Relaxed crystal structures

Ca2GeO4 (Cmc21), relaxed in r2SCAN0:
{"group": "Cmc2_1", "cell": {"a": 3.039, "b": 10.387, "c": 10.156}, "sites": [["Ca", "4a", 0, 0.1131, 0], ["Ca", "4a", 0, 0.363, 0.1804], ["Ge", "4a", 0, 0.3743, 0.8241], ["O", "4a", 0, 0.0096, 0.268], ["O", "4a", 0, 0.2414, 0.374], ["O", "4a", 0, 0.3026, 0.6598], ["O", "4a", 0, 0.4519, 0.9812]]}

Sr2SiO4 (Cmc21), relaxed in r2SCAN0:
{"group": "Cmc2_1", "cell": {"a": 3.06, "b": 10.833, "c": 10.364}, "sites": [["Sr", "4a", 0, 0.1148, 0], ["Sr", "4a", 0, 0.3636, 0.1805], ["Si", "4a", 0, 0.3759, 0.826], ["O", "4a", 0, 0.0177, 0.2728], ["O", "4a", 0, 0.2294, 0.3757], ["O", "4a", 0, 0.3123, 0.6763], ["O", "4a", 0, 0.4454, 0.9697]]}

Mg2SnO4 (Cmc21), relaxed in r2SCAN0:
{"group": "Cmc2_1", "cell": {"a": 2.978, "b": 9.834, "c": 9.963}, "sites": [["Mg", "4a", 0, 0.1037, 0], ["Mg", "4a", 0, 0.3625, 0.1422], ["Sn", "4a", 0, 0.3696, 0.7919], ["O", "4a", 0, 0.0041, 0.2105], ["O", "4a", 0, 0.2661, 0.3332], ["O", "4a", 0, 0.2797, 0.6046], ["O", "4a", 0, 0.4673, 0.9665]]}

Mg2GeO4 (Cmc21), relaxed in r2SCAN0:
{"group": "Cmc2_1", "cell": {"a": 2.832, "b": 9.512, "c": 9.511}, "sites": [["Mg", "4a", 0, 0.1082, 0], ["Mg", "4a", 0, 0.3618, 0.1627], ["Ge", "4a", 0, 0.3719, 0.8082], ["O", "4a", 0, 0.0041, 0.241], ["O", "4a", 0, 0.2545, 0.3548], ["O", "4a", 0, 0.2888, 0.6304], ["O", "4a", 0, 0.4598, 0.9763]]}

Ca2GeO4 (Pnma), relaxed in r2SCAN0:
{"group": "Pnma", "cell": {"a": 11.352, "b": 6.749, "c": 5.214}, "sites": [["Ca", "4a", 0, 0, 0], ["Ca", "4c", 0.2205, 0.25, 0.4925], ["Ge", "4c", 0.4041, 0.25, 0.9305], ["O", "4c", 0.0455, 0.25, 0.7112], ["O", "4c", 0.4072, 0.25, 0.2623], ["O", "8d", 0.1631, 0.5446, 0.2851]]}
